Relaxed structures: amorphous SiO2/HfO2 with an oxide layer of 50% Ba and 50% Ti

Each slab has the added oxide between SiO2 below and HfO2 above. Learned potentials melted, quenched and relaxed it. DFT then relaxed only its middle, for up to 12 steps.

A slab (Ba4Hf24O108Si24Ti4), relaxed in r2SCAN:
164
Lattice="10.5 0 0 0 10.5 0 0 0 30" pbc="T T F"
O 0.076 7.246 5.457
O 2.615 6.814 5.632
O 3.907 4.44 6.037
O 7.717 6.801 5.986
O 5.443 2.107 6.123
O 1.752 9.341 6.098
O 6.523 4.466 6.174
Si 1.427 7.761 6.208
O 3.986 0.092 6.283
O 5.176 6.732 6.275
Si 9.23 7.217 6.386
Si 3.738 6.014 6.465
O 6.92 10.473 6.469
Si 5.208 3.607 6.6
O 9.103 8.836 6.571
Si 6.545 5.991 6.742
Si 5.449 0.635 6.803
Si 2.524 10.424 7.03
Si 8.323 10.082 7.239
O 1.488 1.186 7.256
O 9.348 0.839 7.441
O 9.539 5.99 7.43
O 10.342 3.313 7.47
O 1.266 7.563 7.825
Si 0.108 1.765 7.95
O 3.376 6.123 8.05
O 5.057 3.62 8.216
Si 10.142 4.735 8.25
O 5.37 0.556 8.422
O 6.45 5.825 8.392
O 2.964 9.984 8.549
O 7.96 9.428 8.666
Si 2.001 6.512 8.821
O 1.083 5.178 8.861
Si 5.653 4.68 9.28
Si 4.172 0.146 9.428
O 9.132 4.454 9.485
O 0.229 1.818 9.591
O 3.65 1.51 10.148
O 6.646 3.86 10.249
O 4.49 5.197 10.303
O 2.239 7.098 10.277
Si 8.231 9.534 10.259
O 7.966 0.627 10.536
O 4.8 9.703 10.56
O 9.778 9.059 10.686
Si 9.549 4.886 10.987
O 9.784 6.464 10.959
Si 0.335 2.294 11.155
O 0.323 3.928 11.343
O 7.332 8.722 11.321
Si 3.257 1.791 11.689
O 1.659 1.68 11.833
Si 6.93 3.943 11.828
Si 9.955 7.849 11.787
Si 4.221 4.819 11.862
Si 2.396 7.283 11.873
Si 8.124 1.211 12.026
O 9.616 1.801 12.093
O 3.641 3.317 12.092
O 8.358 4.64 12.063
Si 4.444 9.599 12.148
O 3.165 8.638 12.159
O 7.056 2.415 12.381
O 3.196 5.949 12.452
O 0.914 7.555 12.499
O 3.987 0.635 12.605
O 5.709 4.731 12.563
O 8.944 8.086 13.027
O 5.643 8.956 13.019
O 7.845 0.09 13.136
Si 7.432 8.974 13.067
O 7.237 8.595 14.7
O 3.68 8.461 14.821
Ti 5.277 7.934 14.998
Ba 7.076 2.473 15.27
O 5.358 6.135 15.343
Ba 9.936 7.052 15.447
O 8.087 5.036 15.707
O 0.602 10.22 15.748
O 5.826 0.349 15.781
Ba 3.143 0.297 16.048
Ba 3.086 5.16 16.183
O 8.364 0.683 16.342
Ti 7.051 9.783 16.475
O 1.991 2.782 16.631
O 1.653 7.254 16.672
Hf 6.667 5.466 16.841
O 5.642 8.369 16.773
O 8.831 8.755 16.925
O 5.547 3.789 17.037
Ti 9.956 10.416 16.967
O 10.291 1.427 18.255
O 3.762 1.585 18.393
O 7.617 4.494 18.445
O 3.719 6.774 18.389
O 7.03 6.941 18.408
Hf 1.769 2.849 18.53
O 10.34 6.855 18.522
Hf 1.802 7.887 18.47
O 0.179 9.393 18.531
O 3.44 9.351 18.483
O 6.945 9.665 18.488
O 6.918 1.988 18.632
O 0.036 4.029 18.581
O 3.448 4.08 18.612
Ti 5.111 2.803 18.823
Hf 5.211 8.132 18.82
Hf 8.801 8.073 18.915
Hf 8.81 2.862 18.95
Hf 3.483 0.213 20.042
O 1.762 1.379 20.005
Hf 0.098 0.206 20.106
Hf 6.944 0.437 20.098
Hf 0.064 5.454 20.059
Hf 3.546 5.471 20.059
Hf 7.081 5.532 20.111
O 1.812 6.6 20.069
O 5.195 1.441 20.346
O 8.793 1.386 20.339
O 5.363 4.065 20.333
O 5.335 6.644 20.291
O 8.742 6.626 20.402
O 1.768 4.137 20.534
O 5.262 9.389 20.471
O 8.811 9.366 20.474
O 8.814 4.064 20.579
O 1.779 9.409 20.564
O 0.042 0.006 22.194
O 3.532 0.006 22.193
O 7.039 0.001 22.191
O 7.038 5.248 22.173
O 0.045 5.253 22.175
O 3.528 5.254 22.176
O 0.04 2.724 22.387
O 3.54 2.725 22.387
O 7.04 2.719 22.377
O 0.043 7.978 22.377
O 3.538 7.978 22.377
O 7.04 7.974 22.37
Hf 1.79 3.841 22.665
Hf 5.291 3.836 22.66
Hf 8.79 3.835 22.66
Hf 1.79 9.097 22.674
Hf 5.29 9.091 22.669
Hf 8.792 9.091 22.67
Hf 0.04 1.254 23.781
Hf 3.54 1.255 23.78
Hf 7.04 1.252 23.777
Hf 0.042 6.501 23.761
Hf 3.538 6.503 23.762
Hf 7.04 6.5 23.756
O 1.789 5.209 24.14
O 5.288 5.207 24.127
O 8.791 5.204 24.128
O 5.29 10.456 24.147
O 8.79 10.454 24.149
O 1.79 2.404 24.2
O 5.293 2.401 24.199
O 8.787 2.399 24.198
O 5.292 7.647 24.188
O 8.789 7.644 24.186
O 1.79 7.651 24.193
O 1.789 10.459 24.156

A slab (Ba4Hf24O108Si24Ti4), relaxed in r2SCAN:
164
Lattice="10.5 0 0 0 10.5 0 0 0 29" pbc="T T F"
O 3.533 9.895 5.111
O 1.272 0.677 5.2
O 3.287 2.171 5.167
O 3.229 7.18 5.461
O 9.991 2.781 5.554
Si 2.821 0.724 5.714
O 2.45 4.68 5.678
O 9.232 0.253 5.903
O 5.011 3.895 5.855
Si 0.002 1.269 5.961
O 7.404 2.807 6.011
Si 3.462 3.5 6.074
Si 3.416 8.642 6.142
Si 2.376 6.126 6.372
Si 8.826 3.444 6.482
O 0.836 6.633 6.534
O 8.62 5.064 6.581
Si 6.089 3.212 6.858
O 1.993 8.897 6.938
O 7.237 9.408 7.029
O 4.726 8.61 7.075
Si 8.752 9.887 7.203
O 3.221 0.674 7.32
O 6.768 6.92 7.275
O 9.786 8.64 7.375
O 0.48 1.343 7.521
Si 0.744 7.982 7.464
O 5.498 1.942 7.68
O 3.233 3.182 7.673
Si 7.53 5.58 7.697
Si 6.188 8.374 7.693
O 6.457 4.384 7.909
O 3.021 6.167 7.887
O 9.069 2.975 8.024
Si 3.953 1.817 8.222
O 8.807 0.345 8.522
Si 9.789 1.639 8.581
O 1.161 7.621 8.998
O 8.353 5.718 9.075
Si 2.567 6.865 9.321
O 6.147 8.608 9.288
O 3.884 1.62 9.804
O 3.724 7.876 9.869
O 10.174 1.816 10.099
O 2.309 5.839 10.529
Si 5.056 8.551 10.475
Si 8.642 5.436 10.631
O 2.167 0.033 11.046
O 9.579 6.681 11.039
Si 3.624 0.684 11.095
O 9.319 4.036 11.09
O 4.751 10.01 11.116
Si 9.432 2.409 11.42
O 7.199 5.471 11.391
O 4.633 5.429 11.689
O 5.768 7.768 11.715
O 9.622 9.44 11.758
O 2.571 3.704 11.854
Si 3.011 5.274 11.866
O 8.066 1.883 12.039
Si 5.974 6.211 12.143
Si 9.943 7.824 12.105
O 1.068 8.071 12.184
Ti 0.912 9.915 12.229
O 3.782 1.487 12.528
O 0.097 1.887 12.473
Si 3.04 2.844 13.142
O 2.636 5.878 13.339
O 9.212 7.564 13.495
O 6.347 6.064 13.701
Ba 7.342 3.587 13.813
Ba 8.092 9.948 13.789
Si 0.2 2.419 14.041
O 4.087 3.718 13.981
O 1.224 10.128 13.96
O 1.85 2.444 14.162
O 9.988 3.827 14.224
Ti 3.629 5.387 14.897
O 9.969 1.268 14.958
Ba 3.933 10.43 15.02
Ba 10.483 6.236 15.244
O 4.5 7.006 15.258
O 5.704 1.969 15.444
Ti 6.236 6.567 15.589
O 6.935 8.292 15.623
O 5.246 4.685 15.962
O 7.853 5.255 15.993
Hf 0.552 10.304 15.977
O 2.416 5.283 16.183
O 2.106 8.879 16.187
O 9.526 8.949 16.266
O 2.074 1.025 16.509
Si 5.444 3.143 16.477
Hf 7.911 8.466 17.397
O 6.756 3.204 17.514
O 6.625 6.721 17.538
O 9.89 0.627 17.677
O 4.301 2.938 17.666
O 7.224 10.394 17.739
Ti 7.96 5.09 17.794
O 9.136 6.65 17.841
O 4.281 10.255 17.776
O 9.217 3.526 17.929
Hf 2.945 8.564 17.929
O 4.045 6.804 17.974
Hf 8.15 1.682 18.148
O 1.764 3.402 18.093
Hf 2.676 1.539 18.307
Hf 2.617 5.278 18.277
O 1.504 7.1 18.298
O 1.78 9.956 18.771
O 6.597 5.002 19.312
Hf 5.493 6.819 19.347
O 6.674 8.499 19.301
Hf 5.58 10.247 19.325
Hf 5.454 3.279 19.438
Hf 0.167 3.428 19.424
Hf 0.049 0.001 19.479
O 6.613 1.6 19.542
Hf 10.374 6.743 19.453
O 1.219 5.154 19.739
O 1.233 1.674 19.754
O 4.041 4.948 19.792
O 9.595 8.656 19.763
O 4.086 1.595 19.875
O 9.201 1.64 19.899
O 9.245 5.099 19.932
O 4.148 8.603 19.858
O 5.225 3.349 21.528
O 10.478 3.344 21.544
O 10.477 6.846 21.545
O 5.226 6.851 21.524
O 10.476 10.342 21.542
O 5.224 10.352 21.528
O 2.7 3.349 21.726
O 7.952 3.352 21.733
O 2.697 6.849 21.722
O 7.954 6.854 21.733
O 2.697 10.346 21.723
O 7.95 10.356 21.735
Hf 3.817 1.599 22.009
Hf 9.068 1.602 22.029
Hf 3.816 5.101 22.009
Hf 9.069 5.102 22.029
Hf 3.816 8.599 22.007
Hf 9.068 8.605 22.027
Hf 1.237 3.346 23.124
Hf 6.478 3.353 23.116
Hf 1.236 6.847 23.123
Hf 6.478 6.854 23.113
Hf 1.236 10.345 23.122
Hf 6.476 10.354 23.116
O 2.387 1.596 23.541
O 5.187 1.606 23.485
O 10.445 1.596 23.497
O 2.384 5.1 23.541
O 5.185 5.106 23.483
O 7.625 5.104 23.546
O 10.441 5.095 23.502
O 2.385 8.594 23.541
O 5.185 8.604 23.481
O 7.625 8.605 23.547
O 10.441 8.602 23.501
O 7.628 1.605 23.551

A slab (Ba4Hf24O108Si24Ti4), relaxed in r2SCAN:
164
Lattice="10.5 0 0 0 10.5 0 0 0 29" pbc="T T F"
O 6.418 1.572 5.118
O 6.151 4.342 5.144
O 4.098 6.416 5.119
O 1.29 6.825 5.163
O 8.534 3.008 5.291
O 9.166 7.465 5.263
O 7.341 9.453 5.425
O 0.769 2.7 5.69
Si 6.956 3.012 5.687
O 6.619 6.899 5.695
O 4.811 10.078 5.683
O 10.021 4.987 5.753
Si 5.498 5.743 5.751
Si 6.309 0.128 5.877
Si 10.364 6.546 5.893
Si 2.75 7.057 5.858
Si 7.791 7.989 5.978
O 2.642 0.963 6.148
Si 9.867 3.431 6.098
O 2.774 8.665 6.089
Si 3.431 10.082 6.512
Si 2.055 2.389 6.646
O 3.116 3.634 6.666
O 6.863 2.955 7.32
O 5.06 5.32 7.258
O 2.64 6.227 7.252
O 6.517 0.387 7.462
O 10.346 6.828 7.504
Si 3.524 4.917 7.611
O 8.091 8.083 7.585
O 9.66 3.035 7.673
O 3.594 10.123 8.118
O 1.585 2.335 8.204
Si 6.589 1.735 8.348
Si 9.029 7.041 8.424
O 8.13 5.674 8.598
Si 0.218 2.999 8.929
O 3.517 4.526 9.154
O 7.653 1.137 9.469
O 5.41 1.823 9.486
O 10.433 4.518 9.559
Si 3.846 9.779 9.694
Si 9.047 5.305 9.942
O 9.486 7.004 10.014
O 5.45 9.811 9.999
O 3.367 8.295 10.177
Si 6.299 0.643 10.328
O 10.45 2.134 10.27
O 3.015 0.429 10.476
Si 3.929 4.405 10.72
O 5.518 4.235 11.047
O 8.174 4.713 11.115
O 3.085 3.111 11.25
O 3.462 5.818 11.395
Ba 10.464 9.343 11.54
Si 3.438 7.465 11.628
Si 2.983 1.525 11.726
O 6.835 0.453 11.792
Si 0.072 2.191 11.923
Si 6.829 4.375 12.048
O 1.39 1.278 12.2
O 1.918 7.775 12.233
O 9.277 1.312 12.399
O 7.164 2.895 12.652
O 0.208 3.59 12.679
O 4.527 7.907 12.676
O 4.036 1.16 12.815
Si 7.674 1.385 12.836
O 6.602 5.444 13.176
O 10.245 7.943 13.566
O 1.297 5.726 13.71
Si 1.225 7.349 13.708
O 7.398 0.527 14.135
Si 0.702 4.265 14.128
Ba 4.223 5.293 14.4
Ba 4.405 9.871 14.46
Ba 7.679 7.4 14.571
O 2.023 3.516 14.707
O 2.26 7.926 14.834
O 9.903 4.363 15.059
O 9.893 0.239 15.356
O 7.807 2.561 15.834
O 2.342 0.636 15.858
Hf 8.121 0.662 16.049
O 5.387 6.765 16.015
Ti 2.633 2.4 16.15
O 4.476 2.697 16.066
O 7.758 5.665 16.264
Ti 8.584 4.107 16.375
O 6.58 9.832 16.432
Ti 0.601 0.402 16.727
O 1.05 6.339 16.681
O 0.719 2.381 16.756
Ti 1.948 7.87 16.752
O 0.71 9.075 16.943
Hf 6.075 5.899 17.643
O 3.598 8.459 17.625
O 9.207 0.825 17.822
O 6.882 3.946 17.753
Hf 5.22 2.735 18.017
Hf 5.458 9.465 18.023
O 2.904 2.688 18.059
O 9.444 4.229 18.094
O 4.492 4.679 18.133
O 8.893 7.434 18.064
O 4.602 0.76 18.179
Hf 0.017 6.255 18.475
O 1.302 0.657 18.649
Hf 0.563 2.712 18.757
O 5.801 7.607 18.798
O 1.293 4.649 18.956
O 1.561 7.46 18.998
O 6.976 9.72 19.32
O 6.982 2.181 19.409
Hf 3.02 0.988 19.627
Hf 7.989 3.983 19.617
O 7.11 5.757 19.581
Hf 3.361 7.754 19.636
Hf 8.383 0.611 19.682
Hf 3.082 4.208 19.7
Hf 7.918 7.747 19.709
O 9.511 2.476 20.123
O 4.399 2.607 20.084
O 4.029 9.598 20.105
O 3.981 5.989 20.228
O 9.549 6.084 20.228
O 9.335 9.415 20.22
O 1.838 2.545 20.308
O 3.04 0.76 21.811
O 8.29 0.76 21.814
O 3.04 4.262 21.812
O 8.29 4.261 21.814
O 3.041 7.76 21.811
O 8.29 7.758 21.813
O 0.317 0.757 22.014
O 5.569 0.759 22.009
O 0.318 4.257 22.012
O 5.569 4.258 22.009
O 0.319 7.757 22.011
O 5.568 7.759 22.008
Hf 4.457 2.51 22.295
Hf 9.706 2.506 22.3
Hf 4.456 6.009 22.294
Hf 9.706 6.006 22.299
Hf 4.457 9.51 22.296
Hf 9.707 9.505 22.299
Hf 1.793 0.756 23.399
Hf 7.042 0.758 23.399
Hf 1.794 4.256 23.399
Hf 7.043 4.258 23.399
Hf 1.795 7.755 23.398
Hf 7.042 7.758 23.398
O 0.648 2.507 23.827
O 3.089 2.508 23.767
O 5.897 2.51 23.822
O 8.338 2.51 23.773
O 0.65 6.006 23.824
O 3.09 6.009 23.77
O 5.898 6.009 23.82
O 8.339 6.009 23.773
O 0.648 9.505 23.824
O 3.09 9.508 23.768
O 5.897 9.509 23.821
O 8.339 9.507 23.771

A slab (Ba4Hf24O108Si24Ti4), relaxed in r2SCAN:
164
Lattice="10.5 0 0 0 10.5 0 0 0 29" pbc="T T F"
O 5.259 4.156 5.129
O 2.559 4.74 5.06
O 4.433 6.752 5.073
O 10.474 4.151 5.397
Si 4.066 5.213 5.507
O 2.59 8.597 5.506
O 5.955 1.586 5.614
O 5.133 9.379 5.569
O 7.864 3.404 5.807
O 10.284 9.016 5.784
Si 4.122 8.143 5.912
Si 6.244 3.152 5.994
Si 1.242 4.993 6.011
O 0.971 6.608 6.043
O 7.634 10.082 6.071
Si 6.064 0.06 6.228
Si 1.165 8.214 6.214
Si 9.262 3.897 6.471
Si 8.955 9.348 6.71
O 3.843 5.244 7.106
O 9.126 5.378 7.113
O 8.441 7.936 7.284
O 5.896 3.523 7.54
O 4.256 7.725 7.511
O 1.379 4.453 7.563
O 5.434 0.229 7.727
O 9.848 2.943 7.686
O 1.408 8.662 7.747
O 6.817 6.023 7.887
O 9.446 10.3 7.924
Si 8.358 6.497 7.964
Si 3.867 6.323 8.3
Si 6.134 4.733 8.601
Si 0.545 3.571 8.66
O 3.684 1.953 9.03
Si 4.934 1.007 9.11
O 2.515 6.557 9.055
Si 10.064 0.595 9.203
O 0.634 1.823 9.169
Si 1.695 7.952 9.206
O 4.822 5.433 9.33
O 8.416 6.772 9.536
O 0.323 7.353 9.732
O 7.155 4.231 9.754
O 8.617 0.756 9.972
O 6.084 1.914 9.966
O 0.767 4.201 10.074
O 0.287 10.034 10.248
O 4.786 10.318 10.243
O 2.506 8.668 10.425
Si 9.557 7.015 10.608
Si 6.778 3.082 10.811
Ba 3.017 3.405 10.91
O 9.577 5.626 11.385
Si 8.141 0.829 11.499
O 9.331 8.263 11.622
O 8.04 2.458 11.651
Si 10.312 9.567 11.72
Si 5.197 10.292 11.793
O 6.829 10.468 11.929
O 5.892 3.787 11.996
Ti 2.678 8.405 12.228
O 9.389 0.255 12.42
O 4.58 8.916 12.43
O 2.285 6.728 12.518
O 4.518 1.004 12.692
O 1.053 9.31 12.717
Ti 9.77 4.606 12.79
O 8.099 4.56 13.443
O 0.45 3.293 13.55
Si 6.566 3.9 13.53
O 10.397 5.931 13.831
O 2.867 2.54 13.872
O 6.81 2.401 14.032
Si 3.856 1.268 14.165
Ti 1.563 6.527 14.432
O 2.892 0.011 14.534
O 5.753 4.876 14.458
Ba 5.575 7.298 14.455
Si 1.699 3.413 14.599
O 2.881 7.985 14.552
O 2.291 4.906 14.781
Ba 10.289 0.63 15.111
O 7.746 0.033 15.489
O 4.751 1.476 15.465
Si 2.939 9.254 15.577
Hf 6.717 1.717 15.874
O 7.65 7.725 15.863
O 1.204 2.804 16.029
Ba 8.832 5.536 15.951
O 0.862 7.007 16.013
O 8.352 2.868 16.318
O 4.309 8.995 16.433
O 1.672 9.489 16.53
Hf 7.86 9.226 17.013
O 6.035 2.962 17.591
O 9.742 9.447 17.622
O 5.436 6.524 17.734
Hf 0.823 8.064 17.785
O 7.111 0.747 17.864
O 9.932 1.496 17.993
O 9.726 6.849 18.02
O 2.854 1.582 18.055
Hf 1.079 2.723 18.083
Ti 4.629 8.129 18.104
O 2.793 7.373 18.159
Hf 8.2 2.783 18.302
O 6.406 8.781 18.365
Hf 4.347 2.995 18.539
O 2.507 4.196 18.473
O 10.09 3.985 18.626
O 7.741 4.669 18.921
O 4.376 9.675 19.342
O 1.163 9.572 19.399
Hf 9.858 0.15 19.523
Hf 2.928 5.882 19.537
Hf 6.267 5.922 19.497
Hf 2.77 0.298 19.615
Hf 9.572 5.729 19.563
Hf 6.462 10.482 19.608
O 4.711 4.567 19.699
O 8.218 9.656 19.918
O 1.096 1.7 20.008
O 4.619 1.681 20.01
O 1.028 6.587 19.953
O 8.081 1.736 20.052
O 7.978 6.878 20.117
O 4.565 7.108 20.056
O 2.82 0.523 21.684
O 6.318 0.524 21.684
O 9.821 0.524 21.685
O 2.818 5.774 21.683
O 6.319 5.775 21.683
O 9.82 5.774 21.682
O 2.819 3.049 21.877
O 6.319 3.05 21.879
O 9.817 3.05 21.876
O 2.818 8.301 21.875
O 6.319 8.301 21.878
O 9.819 8.3 21.876
Hf 1.067 1.935 22.166
Hf 4.569 1.934 22.167
Hf 8.068 1.935 22.168
Hf 1.068 7.185 22.165
Hf 4.568 7.186 22.165
Hf 8.068 7.186 22.166
Hf 2.819 4.521 23.266
Hf 6.319 4.521 23.266
Hf 9.819 4.521 23.266
Hf 2.819 9.771 23.267
Hf 6.32 9.771 23.268
Hf 9.82 9.771 23.268
O 1.07 0.565 23.642
O 4.569 0.565 23.643
O 8.069 0.563 23.642
O 1.068 5.815 23.639
O 4.568 5.815 23.639
O 8.071 5.814 23.639
O 1.068 3.374 23.689
O 4.569 3.374 23.692
O 8.068 3.373 23.695
O 1.069 8.623 23.691
O 4.568 8.623 23.691
O 8.069 8.622 23.693

A slab (Ba4Hf24O108Si24Ti4), relaxed in r2SCAN:
164
Lattice="10.5 0 0 0 10.5 0 0 0 29" pbc="T T F"
O 8.712 0.802 5.097
O 0.924 1.578 5.211
O 3.571 0.845 5.264
O 9.361 3.34 5.339
O 3.072 6.178 5.252
O 2.744 3.464 5.352
O 8.337 8.736 5.538
O 6.132 10.405 5.495
Si 9.87 1.815 5.676
O 0.664 5.128 5.66
O 8.807 6.131 5.748
O 4.128 8.732 5.722
Si 2.43 1.911 5.781
Si 7.721 10.218 5.84
Si 2.249 4.91 5.901
Si 4.583 10.281 6.022
Si 9.651 4.77 6.082
Si 3.612 7.319 6.309
Si 8.448 7.494 6.578
O 4.711 6.505 7.187
O 9.931 1.533 7.28
O 7.008 7.413 7.272
O 2.352 7.602 7.318
O 2.51 1.845 7.408
O 2.392 4.998 7.526
O 7.852 10.403 7.453
O 4.439 0.126 7.624
O 9.295 4.494 7.655
O 7.606 2.42 7.949
O 9.434 7.773 7.856
O 6.715 4.896 8.037
Si 6.062 6.389 8.047
Si 8.604 1.15 8.134
Si 3.667 1.329 8.426
Si 7.96 3.932 8.407
Si 2.115 6.365 8.357
O 4.771 2.489 8.802
O 0.688 6.516 9.128
Si 9.901 7.473 9.332
O 3.125 6.447 9.62
O 5.886 6.813 9.587
O 9.113 0.808 9.664
O 2.988 0.76 9.767
O 8.29 3.921 9.999
O 10.083 8.905 9.983
Si 4.423 3.264 10.201
O 2.898 3.729 10.191
O 8.768 6.784 10.255
O 0.401 3.87 10.609
O 5.398 4.452 10.69
Si 9.746 10.261 10.777
Si 5.626 6.057 10.985
Si 9.399 3.915 11.186
Si 2.917 6.693 11.204
Si 3.179 1.149 11.336
O 4.603 2.027 11.33
O 0.731 10.444 11.434
Si 1.774 3.797 11.489
O 2.049 8.013 11.472
Si 8.434 6.546 11.83
O 4.436 6.82 11.773
O 2.162 2.23 11.943
O 2.403 5.339 11.977
O 6.88 6.13 11.965
O 8.68 10.146 11.999
O 9.097 2.682 12.191
O 9.263 5.21 12.179
Si 1.746 9.437 12.247
O 3.17 10.292 12.2
O 8.714 7.735 12.85
Ba 6.526 2.626 13.095
O 1.105 3.879 13.18
Si 8.399 9.264 13.376
Ti 10.249 2.713 13.716
O 1.312 9.031 13.714
O 0.286 1.121 13.93
O 6.876 9.537 13.879
O 4.878 4.209 14.117
Hf 2.964 4.356 14.219
O 9.314 9.534 14.677
O 7.563 1.367 14.976
O 2.464 0.222 15.239
O 9.401 3.397 15.191
Ti 0.539 10.123 15.223
O 2.704 5.816 15.37
Ba 3.43 8.262 15.402
O 2.663 2.945 15.571
Ti 6.634 10.281 15.638
O 5.102 0.795 15.888
Ti 3.301 1.364 16.261
O 6.1 8.641 16.387
O 10.491 1.023 16.484
Hf 8.698 1.974 16.489
O 0.995 8.779 16.478
Ba 5.387 4.893 16.87
Ba 0.528 5.016 16.872
O 7.528 0.352 17.356
O 2.524 0.634 17.814
O 7.242 3.026 17.826
O 4.435 2.719 17.893
O 9.468 7.009 17.931
O 4.141 7.077 17.861
O 9.743 2.916 18.052
Hf 5.763 8.208 18.333
O 4.934 10.144 18.349
Hf 5.916 1.414 18.386
Hf 0.481 8.274 18.358
Hf 0.748 1.537 18.533
O 1.759 3.35 18.451
O 6.724 6.379 18.608
O 10.195 10.193 18.556
O 1.483 6.465 18.712
O 2.089 8.746 19.539
O 7.334 8.722 19.505
Hf 3.288 3.075 19.612
Hf 8.495 3.098 19.603
Hf 3.164 6.829 19.611
Hf 8.409 6.8 19.568
Hf 8.595 10.224 19.712
Hf 3.327 10.288 19.653
O 7.297 1.37 19.86
O 9.188 4.947 20.03
O 4.042 4.954 19.987
O 2.048 1.37 20.115
O 4.643 1.505 20.133
O 9.808 1.594 20.171
O 4.544 8.399 20.152
O 9.753 8.383 20.191
O 3.296 3.207 21.789
O 8.551 3.226 21.788
O 3.302 6.697 21.794
O 8.554 6.725 21.787
O 3.295 10.22 21.798
O 8.548 10.214 21.796
O 0.573 3.219 21.99
O 5.825 3.216 21.976
O 0.581 6.719 21.987
O 5.827 6.713 21.978
O 0.574 10.216 22.003
O 5.82 10.217 21.992
Hf 4.704 1.468 22.278
Hf 9.962 1.469 22.281
Hf 4.705 4.963 22.272
Hf 9.961 4.971 22.274
Hf 4.713 8.462 22.276
Hf 9.961 8.466 22.285
Hf 2.045 3.215 23.377
Hf 7.289 3.221 23.368
Hf 2.045 6.71 23.379
Hf 7.295 6.716 23.369
Hf 2.046 10.214 23.386
Hf 7.293 10.218 23.377
O 8.581 1.475 23.742
O 3.335 4.954 23.748
O 8.582 4.975 23.739
O 3.337 8.458 23.742
O 0.894 1.469 23.811
O 3.335 1.467 23.754
O 6.142 1.474 23.801
O 0.892 4.969 23.806
O 6.14 4.967 23.798
O 0.896 8.461 23.816
O 6.146 8.464 23.8
O 8.584 8.467 23.752

A slab (Ba4Hf24O108Si24Ti4), relaxed in r2SCAN:
164
Lattice="10.5 0 0 0 10.5 0 0 0 29" pbc="T T F"
O 4.519 5.859 5.054
O 6.736 7.377 5.193
O 4.384 8.617 5.156
O 4.951 3.143 5.389
O 8.844 5.83 5.532
O 5.227 0.574 5.591
Si 5.155 7.275 5.577
O 8.979 3.137 5.73
O 2.621 10.382 5.843
O 0.638 4.596 5.988
Si 4.517 4.554 6.045
Si 8.043 7.101 6.128
Si 4.161 9.939 6.062
O 8.569 0.456 6.237
Si 9.541 4.578 6.247
O 9.036 8.365 6.19
O 1.422 2.11 6.298
Si 5.426 1.963 6.406
O 3.075 4.313 6.739
Si 8.461 1.982 6.752
Si 1.598 0.597 6.879
Si 1.624 3.633 6.852
O 6.899 2.22 6.971
Si 9.264 9.726 7.027
O 0.322 10.137 7.071
O 5.689 4.797 7.152
O 5.017 7.252 7.204
O 7.51 6.721 7.626
O 4.37 9.854 7.702
O 4.508 1.939 7.76
O 9.303 4.631 7.881
Si 6.006 6.187 7.924
O 9.339 2.092 8.134
O 2.257 0.732 8.357
O 1.1 3.578 8.405
Si 3.866 0.668 8.543
O 8.564 9.489 8.494
Si 10.008 3.449 8.766
O 5.747 6.023 9.493
O 6.881 0.233 9.939
Ba 3.916 3.831 9.936
Si 7.929 9.516 9.967
O 4.308 0.773 10.069
O 9.766 3.714 10.318
O 7.178 8.111 10.271
O 5.99 2.746 10.456
Si 5.836 1.211 10.693
Si 6.121 7.024 10.774
O 2.184 8.269 10.817
O 9.109 9.726 11.018
O 4.731 7.747 11.148
O 3.052 5.619 11.319
Si 3.244 7.167 11.471
Si 9.573 4.334 11.864
O 6.628 6.089 11.948
O 5.736 0.728 12.245
O 10.028 5.789 12.23
Si 1.887 8.851 12.337
O 0.077 0.829 12.374
O 8.058 3.943 12.372
Si 9.691 9.956 12.508
O 2.686 10.228 12.614
O 0.059 3.371 12.756
O 0.357 8.83 12.799
Si 6.904 4.884 13.016
O 2.772 7.621 13.021
Ti 4.379 0.036 13.248
Si 0.472 1.98 13.425
O 5.556 4.033 13.411
O 8.6 9.846 13.646
O 2.075 2.337 13.705
Ba 1.68 5.288 13.868
O 5.071 9.144 14.018
O 7.217 5.522 14.478
O 4.346 1.249 14.632
O 10.147 1.647 14.783
Ba 7.349 1.057 15.034
Si 3.045 2.138 15.053
Ba 8.883 7.588 15.076
Hf 5.445 4.6 15.357
O 4.679 6.434 15.351
O 1.042 7.116 15.428
O 3.598 3.578 15.605
Hf 4.859 8.265 15.82
O 2.082 1.355 16.047
O 0.303 3.809 16.249
O 2.958 8.968 16.28
O 6.683 9.029 16.258
O 6.675 3.423 16.389
Si 1.443 8.246 16.442
Ti 0.379 2.094 16.472
O 0.122 9.196 16.64
O 9.434 2.187 17.782
O 4.989 5.087 17.859
O 1.724 7.797 18.02
O 4.944 7.894 17.952
O 1.573 2.621 18.137
O 8.501 7.788 18.061
O 5.072 10.404 18.097
O 8.533 4.902 18.151
O 1.629 5.137 18.15
O 8.633 10.301 18.159
Hf 6.667 3.966 18.337
Hf 6.889 9.207 18.317
Hf 10.382 4.076 18.399
O 1.513 10.29 18.413
O 4.986 2.58 18.451
Hf 3.281 3.946 18.473
Hf 3.331 9.369 18.497
Ti 10.256 9.371 18.557
Ti 5.157 1.187 19.616
Hf 8.656 1.362 19.592
Hf 8.508 6.523 19.572
Hf 1.587 6.577 19.623
Hf 5.039 6.625 19.559
Hf 1.573 1.366 19.716
O 6.814 0.287 19.774
O 6.703 5.507 19.762
O 10.318 5.565 19.849
O 3.451 0.362 19.906
O 7.11 2.794 19.93
O 3.38 5.496 19.854
O 10.282 0.227 19.985
O 6.739 8.024 20.004
O 3.331 8.062 20.048
O 10.372 8.084 19.958
O 10.309 2.819 20.082
O 3.09 2.889 20.138
O 1.579 1.657 21.729
O 5.071 1.655 21.73
O 8.566 1.655 21.731
O 1.575 6.913 21.704
O 5.068 6.908 21.708
O 8.567 6.91 21.705
O 1.575 4.184 21.914
O 5.071 4.181 21.924
O 8.571 4.181 21.92
O 1.577 9.44 21.902
O 5.08 9.438 21.905
O 8.575 9.438 21.903
Hf 3.322 3.066 22.216
Hf 6.82 3.067 22.217
Hf 10.324 3.069 22.212
Hf 3.327 8.321 22.184
Hf 6.826 8.32 22.187
Hf 10.326 8.323 22.183
Hf 1.578 0.399 23.306
Hf 5.078 0.399 23.309
Hf 8.576 0.399 23.308
Hf 1.574 5.662 23.293
Hf 5.071 5.662 23.3
Hf 8.572 5.661 23.295
O 3.324 1.693 23.691
O 6.82 1.695 23.692
O 10.325 1.694 23.681
O 3.319 4.511 23.736
O 6.823 4.514 23.735
O 10.325 4.514 23.729
O 3.32 6.953 23.662
O 6.82 6.954 23.663
O 10.322 6.953 23.654
O 3.329 9.749 23.721
O 6.83 9.75 23.726
O 10.327 9.751 23.721
